Relaxed point defects in TaGaIrLi (F-43m)

Each is one defect in a periodic cell, named by the atoms that it adds and removes. Nearby atoms may have rearranged, and its site needn't be the most stable one. Unless it was free, the lattice is the bulk crystal's, which may come from another functional.

One Ta vacancy (Ga13Ir13Li13Ta12, charge +1), loosely relaxed in r2SCAN+rVV10:
51
Lattice="9.1507 -3.0502 0 0 -9.1507 -3.0502 -3.0502 0 -9.1507" pbc="T T T"
Li 5.044 -11.153 -11.155
Ir -1.534 -7.626 -10.683
Li 1.54 -7.61 -10.68
Ir 4.569 -7.614 -10.673
Ta -0.03 -9.182 -9.19
Ga 3.063 -9.163 -9.154
Ta 6.046 -9.21 -9.169
Ga -0.012 -6.113 -9.162
Ta 3.065 -6.064 -9.2
Ga 2.952 -3.063 -9.154
Ga 6.12 -6.202 -9.133
Ta -0.06 -3.037 -9.105
Li -1.938 -1.097 -8.038
Ir 1.537 -7.599 -7.66
Ir 4.564 -10.667 -7.571
Li -1.52 -7.615 -7.607
Li 4.572 -7.639 -7.626
Ir -1.501 -4.645 -7.603
Li 1.5 -4.583 -7.619
Ir 4.576 -4.584 -7.643
Ir 1.507 -1.52 -7.618
Ga 0.001 -9.141 -6.191
Ga 6.103 -9.155 -6.088
Ta 3.026 -9.085 -6.07
Ta 0.06 -6.135 -6.063
Ga 3.041 -6.105 -6.097
Ta 6.16 -6.081 -6.141
Ga -0.012 -3.045 -6.112
Ta 3.079 -2.993 -6.142
Ga 6.102 -3.039 -6.031
Li 4.568 -10.684 -4.58
Ir 7.628 -10.685 -4.565
Ir 4.617 -7.602 -4.602
Li 7.627 -7.616 -4.59
Li 4.571 -4.584 -4.588
Ir 7.624 -4.579 -4.577
Ir 1.555 -4.529 -4.599
Li 1.539 -1.521 -4.604
Li 1.097 -8.047 -4.15
Ga 3.145 -9.125 -3.065
Ta 3.027 -6.119 -3.112
Ga 0.009 -6.012 -3.063
Ta 6.149 -9.177 -2.997
Ga 6.107 -6.085 -3.036
Ta 6.122 -3.1 -3.006
Ta -0.027 -3.013 -3.029
Ga 3.045 -3.05 -3.049
Li 1.529 -4.606 -1.531
Ir 4.507 -4.579 -1.525
Ir 1.519 -1.503 -1.517
Li 8.046 -4.184 -1.122

One Ta vacancy (Ga13Ir13Li13Ta12, charge -1, atomic moments summing to 1.4 μB), loosely relaxed in r2SCAN+rVV10:
51
Lattice="9.1507 -3.0502 0 0 -9.1507 -3.0502 -3.0502 0 -9.1507" pbc="T T T"
Li 5.119 -11.223 -11.229
Li 1.537 -7.621 -10.685
Ir 4.574 -7.618 -10.67
Ir -1.493 -7.589 -10.644
Ta -0.028 -9.178 -9.189
Ga 3.069 -9.167 -9.163
Ta 6.059 -9.214 -9.171
Ta 3.066 -6.066 -9.194
Ga 2.981 -3.056 -9.153
Ga 6.121 -6.184 -9.143
Ga 0.005 -6.1 -9.148
Ta -0.053 -3.025 -9.102
Li -2.001 -1.042 -8.095
Ir 1.538 -7.612 -7.658
Ir 4.56 -10.671 -7.574
Li -1.516 -7.617 -7.611
Li 4.573 -7.628 -7.633
Ir -1.511 -4.623 -7.607
Li 1.51 -4.584 -7.619
Ir 4.532 -4.623 -7.601
Ir 1.513 -1.518 -7.621
Ga 0.013 -9.151 -6.173
Ta 3.028 -9.082 -6.075
Ga 6.094 -9.139 -6.1
Ta 0.058 -6.132 -6.069
Ga 3.026 -6.12 -6.076
Ta 6.147 -6.072 -6.135
Ga -0.016 -3.038 -6.116
Ta 3.082 -3.009 -6.146
Ga 6.099 -3.044 -6.056
Li 4.577 -10.682 -4.59
Ir 7.603 -10.655 -4.613
Ir 4.612 -7.603 -4.585
Li 7.62 -7.616 -4.598
Li 4.566 -4.594 -4.583
Ir 7.622 -4.575 -4.567
Ir 1.539 -4.524 -4.586
Li 1.542 -1.53 -4.601
Li 1.036 -8.089 -4.071
Ga 3.124 -9.139 -3.074
Ta 3.024 -6.118 -3.094
Ga 0.004 -6.036 -3.06
Ga 3.05 -3.057 -3.056
Ta 6.156 -9.182 -3.013
Ga 6.108 -6.085 -3.03
Ta 6.119 -3.091 -3.016
Ta -0.033 -3.013 -3.029
Li 1.531 -4.602 -1.526
Ir 4.519 -4.569 -1.526
Ir 1.547 -1.521 -1.542
Li 8.072 -4.137 -1.066

One Ta vacancy (Ga13Ir13Li13Ta12, charge -3, atomic moments summing to 1.4 μB), loosely relaxed in r2SCAN+rVV10:
51
Lattice="9.1507 -3.0502 0 0 -9.1507 -3.0502 -3.0502 0 -9.1507" pbc="T T T"
Li 5.156 -11.237 -11.262
Li 1.534 -7.626 -10.686
Ir 4.574 -7.612 -10.676
Ir -1.459 -7.559 -10.603
Ta -0.028 -9.171 -9.188
Ga 3.071 -9.169 -9.168
Ta 6.063 -9.202 -9.174
Ta 3.063 -6.066 -9.192
Ga 6.107 -6.157 -9.135
Ga 0.02 -6.084 -9.132
Ga 3.007 -3.062 -9.147
Ta -0.044 -3.022 -9.114
Li -2.018 -1.007 -8.133
Ir 1.541 -7.626 -7.652
Ir 4.567 -10.67 -7.587
Li -1.521 -7.617 -7.618
Li 4.563 -7.628 -7.631
Ir -1.52 -4.6 -7.615
Li 1.516 -4.582 -7.613
Ir 4.52 -4.635 -7.581
Ir 1.529 -1.518 -7.63
Ga 0.014 -9.155 -6.141
Ta 3.025 -9.11 -6.069
Ga 6.081 -9.13 -6.108
Ta 0.033 -6.135 -6.069
Ga 3.01 -6.132 -6.065
Ta 6.136 -6.069 -6.133
Ga -0.019 -3.035 -6.126
Ta 3.079 -3.007 -6.134
Ga 6.093 -3.05 -6.068
Li 4.577 -10.683 -4.592
Ir 7.571 -10.626 -4.643
Ir 4.607 -7.6 -4.578
Li 7.616 -7.62 -4.599
Li 4.564 -4.598 -4.581
Ir 7.623 -4.576 -4.575
Ir 1.53 -4.525 -4.587
Li 1.537 -1.536 -4.595
Li 1.015 -8.122 -4.048
Ga 3.096 -9.141 -3.069
Ga 0.009 -6.066 -3.059
Ta 3.013 -6.127 -3.081
Ga 3.059 -3.072 -3.066
Ta 6.153 -9.185 -3.021
Ga 6.108 -6.085 -3.034
Ta 6.122 -3.088 -3.017
Ta -0.036 -3.016 -3.034
Ir 1.578 -1.565 -1.572
Li 1.529 -4.591 -1.522
Ir 4.542 -4.568 -1.527
Li 8.115 -4.098 -1.035

One Ta vacancy (Ga13Ir13Li13Ta12, charge -2, atomic moments summing to 0.7 μB), loosely relaxed in r2SCAN+rVV10:
51
Lattice="9.1507 -3.0502 0 0 -9.1507 -3.0502 -3.0502 0 -9.1507" pbc="T T T"
Li 5.144 -11.219 -11.249
Li 1.535 -7.63 -10.688
Ir 4.574 -7.619 -10.671
Ir -1.461 -7.564 -10.607
Ta -0.023 -9.171 -9.184
Ga 3.071 -9.168 -9.168
Ta 6.07 -9.219 -9.17
Ta 3.063 -6.068 -9.2
Ga 6.116 -6.18 -9.143
Ga 0.017 -6.09 -9.135
Ga 2.996 -3.057 -9.148
Ta -0.05 -3.018 -9.104
Li -2.005 -1.023 -8.112
Ir 4.562 -10.673 -7.576
Li -1.516 -7.623 -7.611
Ir 1.54 -7.618 -7.648
Li 4.571 -7.627 -7.637
Ir -1.512 -4.604 -7.605
Li 1.512 -4.581 -7.619
Ir 4.524 -4.629 -7.595
Ir 1.52 -1.515 -7.628
Ga 0.022 -9.158 -6.156
Ta 3.029 -9.09 -6.078
Ga 6.088 -9.132 -6.106
Ta 0.051 -6.136 -6.069
Ga 3.018 -6.123 -6.07
Ta 6.141 -6.066 -6.135
Ga 6.093 -3.053 -6.068
Ga -0.017 -3.033 -6.12
Ta 3.079 -3.01 -6.144
Li 4.58 -10.683 -4.593
Ir 7.586 -10.643 -4.642
Ir 4.608 -7.597 -4.584
Li 7.617 -7.615 -4.603
Li 4.56 -4.6 -4.581
Ir 7.622 -4.575 -4.565
Ir 1.536 -4.521 -4.584
Li 1.539 -1.534 -4.599
Li 1.019 -8.094 -4.035
Ga 3.106 -9.145 -3.083
Ga 0.004 -6.057 -3.062
Ta 3.017 -6.127 -3.082
Ga 3.051 -3.064 -3.058
Ta 6.158 -9.188 -3.027
Ga 6.105 -6.087 -3.031
Ta 6.112 -3.092 -3.019
Ta -0.04 -3.019 -3.033
Ir 1.556 -1.536 -1.554
Li 1.532 -4.602 -1.522
Ir 4.53 -4.562 -1.525
Li 8.076 -4.128 -1.057

One Ir vacancy (Ga13Ir12Li13Ta13, charge -1, atomic moments summing to 1.4 μB), relaxed in r2SCAN+rVV10:
51
Lattice="9.1507 -3.0502 0 0 -9.1507 -3.0502 -3.0502 0 -9.1507" pbc="T T T"
Ta -2.913 -9.025 -12.074
Li 4.495 -10.684 -10.675
Li 1.622 -7.64 -10.676
Ir 4.596 -7.627 -10.682
Ta 6.231 -9.273 -9.272
Ta -0.129 -9.033 -9.282
Ga 3.059 -9.158 -9.16
Ga -0.077 -6.187 -9.234
Ta 3.072 -6.095 -9.154
Ga 6.108 -6.104 -9.156
Ga 3.058 -3.055 -9.153
Ta 0.007 -3.044 -9.154
Li 4.647 -7.694 -7.698
Li 1.505 -4.608 -7.662
Ir 4.583 -10.682 -7.634
Ir 1.528 -7.616 -7.646
Ir -1.518 -4.583 -7.633
Ir 4.588 -4.567 -7.622
Li -1.529 -1.627 -7.627
Ir 1.515 -1.515 -7.629
Li -1.524 -7.637 -7.542
Ga 6.173 -2.989 -6.171
Ga 0.01 -9.15 -6.111
Ta 3.059 -9.156 -6.119
Ga 6.108 -9.158 -6.109
Ta 0.006 -6.095 -6.104
Ga 3.065 -6.114 -6.115
Ta 6.094 -6.108 -6.089
Ga 0.003 -3.057 -6.107
Ta 3.045 -3.059 -6.099
Li 1.541 -7.631 -4.669
Li 1.465 -1.462 -4.653
Li 4.556 -10.661 -4.561
Ir 7.639 -10.67 -4.564
Li 7.657 -7.654 -4.558
Ir 4.572 -7.629 -4.568
Ir 1.522 -4.577 -4.572
Ir 7.625 -4.563 -4.578
Li 4.533 -4.619 -4.536
Ta 6.109 -9.149 -3.06
Ta 0.002 -3.033 -3.059
Ga 3.043 -3.046 -3.069
Ga 2.978 -9.076 -2.985
Ga 0.092 -6.185 -2.976
Ga 6.116 -6.097 -3.044
Ta 6.098 -3.057 -3.04
Ta 2.945 -6.217 -2.928
Ir 4.57 -4.572 -1.525
Li 1.525 -4.49 -1.537
Li 7.707 -4.508 -1.468
Ir 1.531 -1.506 -1.521

One Ir vacancy (Ga13Ir12Li13Ta13, charge -3), loosely relaxed in r2SCAN+rVV10:
51
Lattice="9.1507 -3.0502 0 0 -9.1507 -3.0502 -3.0502 0 -9.1507" pbc="T T T"
Ta -2.877 -8.992 -12.036
Li 4.485 -10.684 -10.674
Li 1.633 -7.64 -10.678
Ir 4.593 -7.617 -10.691
Ta 6.265 -9.312 -9.31
Ta -0.167 -9 -9.332
Ga 3.055 -9.158 -9.163
Ga -0.092 -6.207 -9.241
Ta 3.076 -6.093 -9.151
Ga 3.067 -3.061 -9.154
Ta 0.01 -3.044 -9.155
Ga 6.102 -6.105 -9.149
Li 4.668 -7.72 -7.719
Li 1.501 -4.611 -7.662
Ir 4.572 -10.688 -7.626
Ir 1.547 -7.601 -7.643
Ir -1.501 -4.58 -7.624
Ir 4.575 -4.575 -7.6
Li -1.532 -1.641 -7.631
Ir 1.516 -1.524 -7.642
Li -1.518 -7.642 -7.536
Ga 6.187 -2.977 -6.183
Ga 0.015 -9.15 -6.116
Ta 3.06 -9.159 -6.115
Ga 6.111 -9.154 -6.122
Ta 0.007 -6.093 -6.104
Ga 3.066 -6.113 -6.1
Ta 6.088 -6.107 -6.085
Ta 3.045 -3.057 -6.092
Ga 0.003 -3.045 -6.107
Li 1.542 -7.629 -4.675
Li 1.443 -1.435 -4.674
Li 4.558 -10.655 -4.553
Ir 7.628 -10.664 -4.575
Li 7.662 -7.659 -4.559
Ir 4.583 -7.644 -4.575
Ir 1.508 -4.563 -4.579
Ir 7.616 -4.569 -4.57
Li 4.515 -4.635 -4.516
Ta 6.114 -9.149 -3.062
Ta -0.001 -3.032 -3.062
Ga 3.037 -3.05 -3.07
Ga 2.968 -9.059 -2.98
Ga 0.109 -6.202 -2.962
Ga 6.111 -6.095 -3.043
Ta 6.097 -3.059 -3.044
Ta 2.911 -6.249 -2.883
Ir 4.576 -4.559 -1.523
Li 1.512 -4.478 -1.531
Li 7.73 -4.49 -1.451
Ir 1.535 -1.512 -1.526

One Ir vacancy (Ga13Ir12Li13Ta13, charge -2, atomic moments summing to 0.7 μB), relaxed in r2SCAN+rVV10:
51
Lattice="9.1507 -3.0502 0 0 -9.1507 -3.0502 -3.0502 0 -9.1507" pbc="T T T"
Ta -2.909 -9.008 -12.042
Li 4.486 -10.684 -10.673
Li 1.628 -7.644 -10.678
Ir 4.599 -7.63 -10.681
Ta 6.236 -9.291 -9.303
Ta -0.139 -9.016 -9.314
Ga 3.058 -9.157 -9.156
Ga -0.083 -6.193 -9.241
Ta 3.074 -6.096 -9.154
Ga 6.109 -6.102 -9.155
Ga 3.06 -3.058 -9.157
Ta 0.007 -3.046 -9.153
Li 4.661 -7.706 -7.705
Ir 1.54 -7.607 -7.653
Li 1.501 -4.61 -7.661
Ir 4.578 -10.685 -7.631
Ir -1.508 -4.576 -7.626
Ir 4.584 -4.564 -7.618
Li -1.532 -1.632 -7.628
Ir 1.515 -1.513 -7.635
Li -1.519 -7.638 -7.539
Ga 6.181 -2.984 -6.175
Ga 0.014 -9.153 -6.116
Ta 3.059 -9.157 -6.113
Ga 6.11 -9.153 -6.118
Ta 0.007 -6.095 -6.105
Ga 3.065 -6.112 -6.107
Ta 6.091 -6.108 -6.089
Ta 3.044 -3.06 -6.097
Ga 0.002 -3.047 -6.106
Li 1.539 -7.632 -4.671
Li 1.45 -1.444 -4.66
Li 4.556 -10.658 -4.556
Ir 7.631 -10.667 -4.567
Li 7.663 -7.656 -4.559
Ir 4.579 -7.638 -4.567
Ir 1.511 -4.563 -4.58
Ir 7.617 -4.574 -4.571
Li 4.52 -4.629 -4.527
Ta 6.113 -9.15 -3.059
Ta 0.001 -3.033 -3.059
Ga 3.04 -3.048 -3.07
Ga 2.97 -9.068 -2.978
Ga 0.1 -6.192 -2.97
Ga 6.117 -6.099 -3.042
Ta 6.097 -3.059 -3.046
Ta 2.939 -6.233 -2.896
Ir 4.57 -4.574 -1.525
Li 1.519 -4.484 -1.535
Li 7.725 -4.497 -1.464
Ir 1.537 -1.513 -1.527

One Ga vacancy (Ga12Ir13Li13Ta13, charge +3), loosely relaxed in r2SCAN+rVV10:
51
Lattice="9.1507 -3.0502 0 0 -9.1507 -3.0502 -3.0502 0 -9.1507" pbc="T T T"
Ta -3.002 -9.095 -12.156
Li 4.539 -10.678 -10.676
Ir 4.58 -7.614 -10.657
Ir -1.481 -7.584 -10.634
Li 1.474 -7.586 -10.649
Ga 3.024 -9.15 -9.176
Ta 3.091 -6.106 -9.161
Ga 6.142 -6.111 -9.184
Ta 0.004 -2.995 -9.178
Ta -0.004 -9.196 -9.15
Ta 6.056 -9.167 -9.15
Ga 3.048 -3.063 -9.131
Li -1.498 -7.61 -7.654
Ir 1.48 -7.597 -7.659
Ir -1.484 -4.611 -7.669
Li 1.461 -4.632 -7.691
Ir 4.554 -10.677 -7.625
Li 4.583 -7.626 -7.642
Ir 4.611 -4.586 -7.643
Li -1.517 -1.531 -7.628
Ir 1.513 -1.524 -7.628
Ga -0.043 -9.157 -6.105
Ga 6.113 -9.187 -6.113
Ta 3.002 -9.108 -6.148
Ta 6.151 -6.155 -6.141
Ta -0.009 -6.105 -6.058
Ga 3.048 -6.073 -6.129
Ga 0.022 -3.085 -6.121
Ta 3.049 -3.07 -6.122
Ga 6.104 -3.051 -6.075
Li 4.563 -10.634 -4.611
Li 1.524 -7.609 -4.592
Ir 4.574 -7.616 -4.619
Ir 1.527 -4.586 -4.579
Li 4.597 -4.597 -4.625
Ir 7.622 -4.592 -4.581
Li 1.525 -1.579 -4.592
Ir 7.628 -10.67 -4.544
Li 7.634 -7.645 -4.545
Ga 3.08 -9.124 -3.061
Ta 3.06 -6.105 -3.104
Ga 6.099 -6.133 -3.051
Ga 3.029 -3.059 -3.055
Ta 6.086 -9.14 -3.047
Ga 0.002 -6.079 -3.033
Ta 6.075 -3.079 -3.015
Ta 0.008 -3.049 -3.04
Li 1.574 -4.641 -1.485
Ir 4.555 -4.595 -1.512
Li 7.675 -4.562 -1.486
Ir 1.531 -1.481 -1.529

One Ga vacancy (Ga12Ir13Li13Ta13, charge +2, atomic moments summing to 0.7 μB), relaxed in r2SCAN+rVV10:
51
Lattice="9.1507 -3.0502 0 0 -9.1507 -3.0502 -3.0502 0 -9.1507" pbc="T T T"
Ta -3.004 -9.099 -12.163
Li 4.546 -10.676 -10.674
Ir 4.577 -7.617 -10.653
Ir -1.485 -7.6 -10.639
Li 1.457 -7.584 -10.626
Ga 3.026 -9.152 -9.173
Ta 3.064 -6.097 -9.167
Ga 6.137 -6.109 -9.179
Ta 0.006 -3.013 -9.181
Ta -0.002 -9.208 -9.147
Ta 6.066 -9.16 -9.147
Ga 3.05 -3.06 -9.143
Li -1.468 -7.592 -7.679
Ir 1.483 -7.612 -7.653
Li 4.574 -7.624 -7.656
Ir -1.501 -4.599 -7.657
Li 1.443 -4.643 -7.709
Ir 4.555 -10.674 -7.631
Ir 4.605 -4.581 -7.648
Li -1.52 -1.545 -7.634
Ir 1.52 -1.53 -7.626
Ga -0.036 -9.155 -6.106
Ga 6.112 -9.182 -6.116
Ta 3.01 -9.111 -6.141
Ta -0.009 -6.097 -6.071
Ga 3.044 -6.08 -6.133
Ta 6.134 -6.144 -6.133
Ga 0.016 -3.083 -6.117
Ta 3.048 -3.073 -6.126
Ga 6.106 -3.052 -6.074
Li 4.571 -10.645 -4.61
Li 1.529 -7.599 -4.59
Ir 4.572 -7.619 -4.611
Li 7.627 -7.638 -4.554
Ir 1.53 -4.588 -4.574
Li 4.589 -4.587 -4.606
Ir 7.62 -4.595 -4.577
Li 1.53 -1.581 -4.585
Ir 7.633 -10.664 -4.545
Ga 3.08 -9.132 -3.057
Ta 3.066 -6.101 -3.088
Ga 3.036 -3.055 -3.056
Ta 6.085 -9.139 -3.043
Ga 0.005 -6.077 -3.031
Ga 6.096 -6.127 -3.046
Ta 0.01 -3.057 -3.036
Ta 6.094 -3.062 -3.03
Li 1.596 -4.658 -1.464
Ir 4.566 -4.578 -1.53
Li 7.664 -4.571 -1.493
Ir 1.527 -1.481 -1.531

One interstitial Ta atom (Ga13Ir13Li13Ta14, charge +1), loosely relaxed in r2SCAN+rVV10:
53
Lattice="9.1507 -3.0502 0 0 -9.1507 -3.0502 -3.0502 0 -9.1507" pbc="T T T"
Li 4.475 -10.62 -10.711
Li 1.413 -7.636 -10.695
Ir 4.466 -7.542 -10.734
Ir -1.628 -7.588 -10.642
Ta -0.097 -9.131 -9.195
Ga 2.942 -9.112 -9.226
Ta 6.004 -9.097 -9.193
Ga -0.051 -6.061 -9.224
Ta 2.945 -6.064 -9.176
Ta -0.056 -3.032 -9.216
Ga 2.981 -3.031 -9.225
Ga 6.086 -6.16 -9.135
Ir 4.463 -10.607 -7.713
Ir 1.423 -7.611 -7.689
Li 4.457 -7.639 -7.67
Li -1.536 -7.55 -7.721
Ir -1.552 -4.583 -7.683
Li 1.42 -4.541 -7.689
Ir 4.515 -4.544 -7.667
Li -1.579 -1.523 -7.692
Ir 1.418 -1.475 -7.712
Ta 2.922 -9.141 -6.185
Ga 6.045 -9.133 -6.165
Ga 2.93 -6.099 -6.192
Ta 6.066 -6.116 -6.181
Ga -0.073 -3.029 -6.159
Ta 2.922 -2.994 -6.184
Ga 6.051 -3.006 -6.152
Ga -0.119 -9.16 -6.143
Ta -0.054 -6.079 -6.148
Ir 4.427 -7.679 -4.717
Li 7.621 -7.657 -4.652
Li 1.425 -7.637 -4.68
Li 4.444 -10.597 -4.621
Ir 7.609 -10.603 -4.563
Ta 4.515 -4.557 -4.584
Ir 7.56 -4.576 -4.65
Ir 1.435 -4.538 -4.64
Li 1.408 -1.493 -4.649
Ga 5.911 -6.401 -3.255
Ta 6.008 -9.157 -3.11
Ga 2.949 -9.118 -3.105
Ta 2.902 -6.108 -3.099
Ga -0.064 -6.045 -3.078
Ta -0.061 -3.027 -3.11
Ga 2.917 -2.988 -3.079
Ta 6.026 -2.882 -3.126
Ta 9.142 -12.074 -3.01
Li 6.915 -4.867 -2.259
Li 1.446 -4.558 -1.562
Ir 4.503 -4.547 -1.592
Ir 1.438 -1.503 -1.549
Li 7.985 -4.5 -1.056

One interstitial Ta atom (Ga13Ir13Li13Ta14, charge +3, atomic moments summing to 1.5 μB), loosely relaxed in r2SCAN+rVV10:
53
Lattice="9.1507 -3.0502 0 0 -9.1507 -3.0502 -3.0502 0 -9.1507" pbc="T T T"
Li 4.515 -10.636 -10.719
Ir -1.639 -7.58 -10.682
Ir 4.493 -7.518 -10.745
Li 1.238 -7.904 -10.42
Ta -0.089 -9.126 -9.16
Ga 3.014 -9.113 -9.183
Ta 6.007 -9.08 -9.193
Ga -0.056 -6.048 -9.195
Ta 2.997 -6.038 -9.153
Ga 6.05 -6.042 -9.199
Ta -0.036 -2.988 -9.187
Ga 2.998 -3.002 -9.191
Ir 4.518 -10.622 -7.668
Ir 1.463 -7.573 -7.668
Li 4.526 -7.582 -7.666
Li -1.553 -7.533 -7.703
Ir -1.57 -4.533 -7.696
Li 1.443 -4.528 -7.684
Ir 4.521 -4.531 -7.658
Li -1.558 -1.466 -7.696
Ir 1.465 -1.464 -7.678
Ta 3 -9.096 -6.158
Ga 2.956 -6.086 -6.186
Ta 6.117 -6.082 -6.198
Ga -0.043 -3.007 -6.16
Ta 2.96 -2.984 -6.172
Ga 6.056 -2.966 -6.18
Ga -0.045 -9.101 -6.147
Ga 6.057 -9.096 -6.149
Ta -0.055 -6.042 -6.143
Li 1.426 -7.635 -4.669
Ir 4.492 -7.577 -4.65
Ir 7.639 -4.461 -4.703
Li 1.485 -1.438 -4.654
Li 4.515 -10.609 -4.62
Ir 7.598 -10.592 -4.587
Li 7.587 -7.592 -4.595
Ir 1.473 -4.525 -4.638
Ta 4.574 -4.56 -4.542
Li 6.78 -5.695 -3.246
Ta 9.093 -12.149 -3.084
Ga 2.971 -9.108 -3.094
Ta 6.048 -9.138 -3.095
Ta 2.81 -6.086 -3.069
Ga -0.089 -6.031 -3.085
Ta 0.05 -2.986 -3.105
Ga 2.963 -2.951 -3.058
Ta 6.124 -2.919 -3.068
Ga 5.283 -6.634 -2.545
Ir 4.524 -4.491 -1.575
Ir 1.486 -1.456 -1.56
Li 1.453 -4.502 -1.488
Li 7.623 -4.514 -1.494

One interstitial Ta atom (Ga13Ir13Li13Ta14, charge +5), loosely relaxed in r2SCAN+rVV10:
53
Lattice="9.1507 -3.0502 0 0 -9.1507 -3.0502 -3.0502 0 -9.1507" pbc="T T T"
Li 4.477 -10.627 -10.729
Li 1.42 -7.655 -10.687
Ir -1.597 -7.563 -10.681
Ir 4.472 -7.537 -10.739
Ta -0.077 -9.135 -9.177
Ga 2.958 -9.108 -9.217
Ta 5.99 -9.088 -9.2
Ga -0.04 -6.053 -9.207
Ta 2.943 -6.06 -9.187
Ta -0.048 -3.045 -9.2
Ga 2.971 -3.042 -9.212
Ga 6.087 -6.161 -9.148
Ir 4.475 -10.639 -7.707
Ir 1.428 -7.6 -7.674
Li 4.438 -7.632 -7.686
Li -1.54 -7.531 -7.739
Ir -1.58 -4.577 -7.682
Li 1.421 -4.561 -7.673
Li -1.574 -1.534 -7.688
Ir 1.43 -1.49 -7.679
Ir 4.509 -4.542 -7.646
Ta 2.939 -9.153 -6.176
Ga 6.019 -9.107 -6.174
Ga 2.95 -6.102 -6.196
Ta 6.045 -6.145 -6.212
Ga -0.087 -3.037 -6.152
Ta 2.927 -2.983 -6.214
Ga 6.057 -2.986 -6.207
Ga -0.096 -9.159 -6.145
Ta -0.066 -6.081 -6.143
Ir 4.421 -7.651 -4.687
Li 7.595 -7.66 -4.656
Li 1.442 -7.628 -4.678
Ir 7.493 -4.559 -4.654
Li 1.429 -1.499 -4.661
Li 4.451 -10.619 -4.606
Ir 7.562 -10.633 -4.597
Ir 1.467 -4.552 -4.631
Ta 4.533 -4.517 -4.552
Ga 5.926 -6.405 -3.222
Ga 2.962 -9.154 -3.098
Ta 6.001 -9.162 -3.103
Ta 2.905 -6.145 -3.068
Ga -0.088 -6.049 -3.093
Ta -0.07 -3.026 -3.132
Ga 2.896 -2.971 -3.067
Ta 6.054 -2.828 -3.101
Ta -0.005 -9.037 -3.033
Li 6.947 -4.819 -2.287
Li 1.445 -4.553 -1.565
Ir 4.509 -4.534 -1.639
Ir 1.435 -1.509 -1.545
Li 7.949 -4.524 -1.017

One interstitial Ta atom (Ga13Ir13Li13Ta14, charge -1), loosely relaxed in r2SCAN+rVV10:
53
Lattice="9.1507 -3.0502 0 0 -9.1507 -3.0502 -3.0502 0 -9.1507" pbc="T T T"
Li 5.035 -10.256 -11.112
Ir -1.576 -7.601 -10.675
Li 1.384 -7.64 -10.697
Ir 4.593 -7.702 -10.627
Ga 2.978 -3.081 -9.28
Ga 6.074 -6.15 -9.168
Ta -0.073 -9.176 -9.103
Ta 6.052 -9.177 -9.086
Ga 2.941 -8.991 -9.093
Ga -0.049 -6.097 -9.106
Ta 2.976 -6.114 -9.108
Ta -0.059 -3.097 -9.104
Ta 5.999 -3.065 -9.146
Ir 4.582 -4.71 -7.732
Li -1.589 -1.561 -7.661
Ir 1.31 -1.454 -7.686
Li 4.565 -7.659 -7.615
Ir 1.429 -7.631 -7.594
Ir -1.599 -4.573 -7.593
Ir 4.583 -10.554 -7.454
Li -1.543 -7.621 -7.541
Li 1.803 -4.238 -7.255
Ta 3.652 -2.227 -6.819
Ga -0.054 -9.192 -6.104
Ta 2.961 -9.162 -6.066
Ga 2.973 -6.285 -6.097
Ta -0.049 -6.059 -6.109
Ta 6.01 -6.116 -6.087
Ga -0.104 -3.036 -6.092
Ga 6.194 -3.03 -6.115
Ga 6.072 -9.117 -6.027
Ta 3.761 -3.91 -5.28
Li 1.786 -1.864 -4.87
Ir 7.598 -10.645 -4.58
Li 1.404 -7.665 -4.564
Li 7.564 -7.638 -4.575
Li 4.476 -10.626 -4.524
Ir 4.531 -7.636 -4.508
Ir 1.366 -4.573 -4.541
Ir 7.505 -4.603 -4.518
Li 5.014 -5.081 -3.969
Ga 0.051 -5.991 -3.165
Ga 2.922 -9.114 -3.06
Ta -0.042 -3.02 -3.06
Ta 6.044 -9.21 -3.013
Ta 2.967 -6.084 -3.046
Ta 6.015 -3.031 -3.015
Ga 6.209 -6.333 -2.868
Ga 2.976 -3.059 -2.867
Ir 4.541 -4.65 -1.491
Li 1.427 -4.617 -1.471
Li 7.572 -4.623 -1.526
Ir 1.451 -1.522 -1.503

One interstitial Ta atom (Ga13Ir13Li13Ta14, charge -3), loosely relaxed in r2SCAN+rVV10:
53
Lattice="9.1507 -3.0502 0 0 -9.1507 -3.0502 -3.0502 0 -9.1507" pbc="T T T"
Li 5.084 -10.238 -11.083
Li 1.366 -7.66 -10.685
Ir -1.527 -7.585 -10.692
Ir 4.61 -7.706 -10.639
Ga 2.982 -3.097 -9.285
Ga 6.072 -6.158 -9.163
Ta -0.092 -9.182 -9.102
Ta 6.046 -9.205 -9.104
Ga 2.959 -8.995 -9.082
Ga -0.047 -6.098 -9.104
Ta 2.966 -6.126 -9.125
Ta -0.065 -3.102 -9.101
Ta 5.995 -3.049 -9.116
Ir 4.544 -4.745 -7.755
Li -1.596 -1.569 -7.664
Ir 1.286 -1.447 -7.699
Ir 1.431 -7.627 -7.596
Li 4.6 -7.639 -7.602
Ir -1.611 -4.588 -7.605
Li -1.55 -7.631 -7.54
Ir 4.54 -10.536 -7.439
Li 1.805 -4.246 -7.256
Ta 3.616 -2.237 -6.864
Ga 6.148 -3.008 -6.156
Ga -0.039 -9.185 -6.093
Ga 2.989 -6.28 -6.101
Ta -0.055 -6.059 -6.106
Ga -0.113 -3.047 -6.097
Ta 2.966 -9.157 -6.049
Ga 6.067 -9.127 -6.025
Ta 5.993 -6.072 -6.045
Ta 3.751 -3.885 -5.266
Li 1.77 -1.848 -4.873
Ir 7.615 -10.642 -4.566
Li 1.413 -7.663 -4.563
Li 7.551 -7.641 -4.573
Li 4.49 -10.652 -4.528
Ir 4.543 -7.646 -4.493
Ir 1.36 -4.573 -4.544
Ir 7.557 -4.604 -4.498
Li 5.037 -5.083 -3.989
Ga 0.063 -5.996 -3.17
Ga 2.926 -9.112 -3.069
Ta 2.988 -6.07 -3.064
Ta -0.04 -3.022 -3.05
Ta 6.043 -9.219 -2.997
Ta 5.998 -3.043 -3.043
Ga 6.218 -6.328 -2.861
Ga 2.96 -3.043 -2.868
Li 1.426 -4.623 -1.472
Ir 4.533 -4.65 -1.505
Li 7.588 -4.603 -1.516
Ir 1.446 -1.521 -1.482
